Relaxed crystal structures

AcGa2 (P6/mmm), relaxed in r2SCAN:
{"group": "P6/mmm", "cell": {"a": 4.375, "c": 4.714}, "sites": [["Ac", "1a", 0, 0, 0], ["Ga", "2d", "1/3", "2/3", 0.5]]}

Ac2Pd5Ag (I4/mmm), relaxed in r2SCAN:
{"group": "I4/mmm", "cell": {"a": 6.214, "c": 8.364}, "sites": [["Ac", "4c", 0, 0.5, 0], ["Ag", "2a", 0, 0, 0], ["Pd", "2b", 0, 0, 0.5], ["Pd", "8f", 0.25, 0.25, 0.25]]}

Ac4Pd11Au (I4/mmm), relaxed in r2SCAN:
{"group": "I4/mmm", "cell": {"a": 8.671, "c": 8.48}, "sites": [["Ac", "8h", 0.2551, 0.2551, 0], ["Au", "2a", 0, 0, 0], ["Pd", "2b", 0, 0, 0.5], ["Pd", "4c", 0, 0.5, 0], ["Pd", "16n", 0, 0.2518, 0.2465]]}

AcPdAu (P63/mmc), relaxed in r2SCAN:
{"group": "P6_3/mmc", "cell": {"a": 4.699, "c": 7.96}, "sites": [["Ac", "2a", 0, 0, 0], ["Pd", "2c", "1/3", "2/3", 0.25], ["Au", "2d", "1/3", "2/3", 0.75]]}

Ac4Pd11Cu (I4/mmm), relaxed in r2SCAN:
{"group": "I4/mmm", "cell": {"a": 8.609, "c": 8.47}, "sites": [["Ac", "8h", 0.2535, 0.2535, 0], ["Cu", "2a", 0, 0, 0], ["Pd", "2b", 0, 0, 0.5], ["Pd", "4c", 0, 0.5, 0], ["Pd", "16n", 0, 0.2468, 0.244]]}

AcPd3 (R-3m), relaxed in r2SCAN:
{"group": "R-3m", "cell": {"a": 5.506, "c": 27.528}, "sites": [["Ac", "3a", 0, 0, 0], ["Ac", "6c", 0, 0, 0.1373], ["Pd", "3b", 0, 0, 0.5], ["Pd", "6c", 0, 0, 0.3328], ["Pd", "18h", 0.5008, 0.4992, 0.0832]]}

AcPd3 (P63/mmc), relaxed in r2SCAN:
{"group": "P6_3/mmc", "cell": {"a": 5.506, "c": 18.359}, "sites": [["Ac", "2c", "1/3", "2/3", 0.25], ["Ac", "4f", "1/3", "2/3", 0.0443], ["Pd", "2a", 0, 0, 0], ["Pd", "2b", 0, 0, 0.25], ["Pd", "2d", "1/3", "2/3", 0.75], ["Pd", "12k", 0.8324, 0.6648, 0.1252]]}
